Trigonal LaPdAl4Ge2 from first principles

This crystal was modelled from LaNiAl4Ge2 (R-3m; itself a constructed crystal) by replacing Ni by Pd.

r2SCAN: meta-GGA DFT (our DFT code), gave the structure
PBEsol: plane-wave DFT (our DFT code), relaxed for itself
SevenNet-l3i5: machine-learned potential, relaxed for itself
optPBE-vdW: plane-wave DFT (VASP), relaxed for itself

Computing times, on virtual CPUs of a shared AMD EPYC server
Method | k-points | One run
r2SCAN (our DFT code) | 10×10×10 | 88 s on 1 CPU
PBEsol (our DFT code) | 10×10×10 | 47 s on 1 CPU
optPBE-vdW (VASP) | 10×10×10 | not given
r2SCAN (our DFT code, second run) | 10×10×10 | 56 s on 1 CPU
HSE12 (our DFT code) | 8×8×8 | 40 s on 8 CPUs
SevenNet-l3i5 | n/a | under 1 s on 1 CPU
One run is the wall time to compute the 8-atom cell from scratch, at fixed geometry with those k-points, plus any analysis of its bands, orbitals and charges, which differs between methods.

optPBE-vdW is a nonlocal van der Waals functional whose exchange was fitted to molecular dimers. The density of states is a broadened average over interpolated bands, and can be 20% or more from the value at the Fermi level itself.

The crystal is trigonal (R-3m). Its primitive cell in JSON:
{"lattice_angstrom": [[-2.0958, 3.63, 0.0], [-2.0958, -3.63, 0.0], [2.0958, -1.21, 10.7349]], "species": ["Al", "Al", "Al", "Al", "Pd", "Ge", "Ge", "La"], "fractional": [[0.3812, 0.1906, 0.5718], [0.6188, 0.8094, 0.4282], [0.8433, 0.4217, 0.265], [0.1567, 0.5783, 0.735], [0.0, 0.5, 0.5], [0.5473, 0.2736, 0.8209], [0.4527, 0.7264, 0.1791], [0.0, 0.0, 0.0]]}

Property | r2SCAN | PBEsol | SevenNet-l3i5 | optPBE-vdW
Formation energy (eV/atom) | −0.641 | −0.584 | −0.596 | −0.600
Volume per atom (Å³) | 20.42 | 20.07 | 20.81 | 20.87
Bulk modulus (GPa) | n/a | 88 | 89 | n/a
Density of states at E_F (states/eV per atom) | 0.21 | 0.25 | n/a | 0.24
Shear modulus (GPa) | n/a | 45 | 24 | n/a
Debye temperature from elasticity (K) | n/a | 360 | 271 | n/a

It has no band gap in r2SCAN. It has none in HSE12 either.

At 0 K, r2SCAN finds no imaginary vibration at the zone centre.